Relaxed surfaces of Li2CN2 (I4/mmm)

Miller indices refer to the conventional cell with roughly a = 3.7 Å, c = 8.7 Å. A slab's termination, or an adsorbate's site, needn't be the most stable one. Unless it was free, the lattice is the bulk crystal's, which may come from another functional.

A (101) slab (5 C, 10 Li and 10 N atoms), relaxed in r2SCAN:
25
Lattice="3.6573 0 0 -1.8286 4.7193 0 0 0 29.2319" pbc="T T F"
Li 0 1.479 7.201
N 1.829 2.213 7.481
C 1.829 3.363 7.897
N 1.829 4.518 8.326
Li 1.829 0.617 8.733
Li 1.829 4.617 10.403
N 1.829 0.757 10.785
C 1.829 1.893 11.251
N 1.829 3.029 11.716
Li 0 3.896 12.09
Li 1.829 3.184 13.773
N 0 4.054 14.144
C 1.829 0.468 14.616
N 1.829 1.601 15.088
Li 0 2.471 15.459
Li 1.829 1.759 17.142
N 0 2.626 17.515
C 0 3.762 17.981
N 1.829 0.178 18.447
Li 0 1.038 18.828
Li 1.829 0.319 20.499
N 0 1.137 20.906
C 0 2.292 21.334
N 0 3.442 21.751
Li 1.829 4.176 22.031

A (100) slab (6 C, 12 Li and 12 N atoms), relaxed in r2SCAN:
30
Lattice="3.6573 0 0 0 8.7011 0 0 0 23.2031" pbc="T T F"
C 0 0 7.095
N 0 1.229 7.104
Li 1.829 1.986 7.115
Li 1.829 6.715 7.115
N 0 7.472 7.104
N 1.829 3.123 8.845
C 1.829 4.351 8.846
N 1.829 5.578 8.845
Li 0 2.189 8.875
Li 0 6.512 8.875
C 0 0 10.696
N 0 1.228 10.698
Li 1.829 2.171 10.687
Li 1.829 6.53 10.687
N 0 7.473 10.698
Li 0 2.179 12.516
N 1.829 3.123 12.505
C 1.829 4.351 12.507
N 1.829 5.578 12.505
Li 0 6.522 12.516
Li 1.829 2.162 14.328
Li 1.829 6.539 14.328
C 0 0 14.357
N 0 1.228 14.358
N 0 7.473 14.358
Li 0 2.365 16.088
N 1.829 3.122 16.099
C 1.829 4.351 16.108
N 1.829 5.579 16.099
Li 0 6.336 16.088
